Relaxed surfaces of CsNbTe2 (P63/mmc)

Miller indices refer to the conventional cell with roughly a = 3.9 Å, c = 18.8 Å. A slab's termination, or an adsorbate's site, needn't be the most stable one. Unless it was free, the lattice is the bulk crystal's, which may come from another functional.

A (0001) slab (4 Cs, 4 Nb and 8 Te atoms), relaxed in r2SCAN:
16
Lattice="3.9124 0 0 0 6.7766 0 0 0 35.1962" pbc="T T F"
Cs 0 0.032 8.404
Te 0 4.485 11.148
Te 1.956 1.154 11.185
Nb 1.956 3.404 12.901
Nb 0 6.758 12.881
Te 1.956 1.123 14.616
Te 0 4.522 14.627
Cs 0 0.005 17.602
Cs 1.956 3.383 17.595
Te 0 2.265 20.581
Te 1.956 5.643 20.569
Nb 1.956 3.407 22.315
Nb 0 6.761 22.295
Te 0 2.234 24.011
Te 1.956 5.679 24.048
Cs 1.956 3.356 26.792

A (0001) slab (2 Cs, 2 Nb and 4 Te atoms), relaxed in r2SCAN with the first 3 atoms held:
8
Lattice="3.9124 0 0 -1.9562 3.3883 0 0 0 32.2206" pbc="T T F"
Nb 0 0 12.894
Te 1.956 1.129 14.623
Cs 0 0 17.598
Cs 0 0 8.275
Te 1.956 1.129 11.164
Te 0 2.259 20.546
Nb 0 0 22.286
Te 0 2.259 24.006

A (10-12) slab (8 Cs, 8 Nb and 16 Te atoms), relaxed in r2SCAN with the first 12 atoms held:
32
Lattice="3.9124 0 0 0 19.9993 0 0 0 29.1314" pbc="T T F"
Te 0 10.886 12.917
Te 0 4.521 13.026
Cs 1.956 7.703 12.972
Cs 0 17.703 12.972
Te 0 14.138 14.089
Nb 0 2.13 14.566
Nb 1.956 12.129 14.566
Te 1.956 0.121 15.043
Te 1.956 9.738 16.105
Te 1.956 3.373 16.214
Cs 0 6.555 16.16
Cs 1.956 16.555 16.16
Cs 0 9.373 8.408
Te 1.956 2.86 8.903
Cs 1.956 19.16 9.29
Te 1.956 6.529 9.607
Te 1.956 12.047 9.833
Nb 0 4.508 10.104
Te 1.956 15.386 10.898
Nb 0 13.322 11.413
Nb 1.956 2.979 11.716
Te 0 0.983 11.93
Te 1.956 13.276 17.201
Nb 0 11.28 17.415
Nb 1.956 0.937 17.718
Te 0 18.872 18.233
Nb 1.956 9.75 19.027
Te 0 2.212 19.299
Te 0 7.73 19.525
Cs 0 15.099 19.841
Te 0 11.399 20.228
Cs 1.956 4.886 20.724

A (10-10) slab (8 Cs, 8 Nb and 16 Te atoms), relaxed in r2SCAN with the first 12 atoms held:
32
Lattice="3.9124 0 0 0 18.8162 0 0 0 29.9331" pbc="T T F"
Te 0 2.976 12.708
Te 0 6.433 12.708
Te 1.956 12.384 13.837
Te 1.956 15.841 13.837
Cs 0 0 14.967
Nb 0 4.704 14.967
Cs 0 9.408 14.967
Nb 0 14.112 14.967
Te 1.956 2.976 16.096
Te 1.956 6.433 16.096
Te 0 12.384 17.225
Te 0 15.841 17.225
Cs 0 10.332 7.444
Te 1.956 7.483 8.597
Te 1.956 3.804 9.148
Nb 0 5.734 9.804
Te 0 12.428 10.431
Cs 1.956 0.282 10.583
Te 0 15.94 10.607
Cs 1.956 9.486 11.541
Nb 1.956 14.149 11.629
Nb 1.956 4.705 11.781
Nb 1.956 14.113 18.152
Nb 1.956 4.741 18.305
Cs 1.956 0.078 18.393
Te 0 6.532 19.326
Cs 1.956 9.69 19.351
Te 0 3.02 19.503
Nb 0 15.142 20.129
Te 1.956 13.212 20.785
Te 1.956 16.891 21.336
Cs 0 0.924 22.49
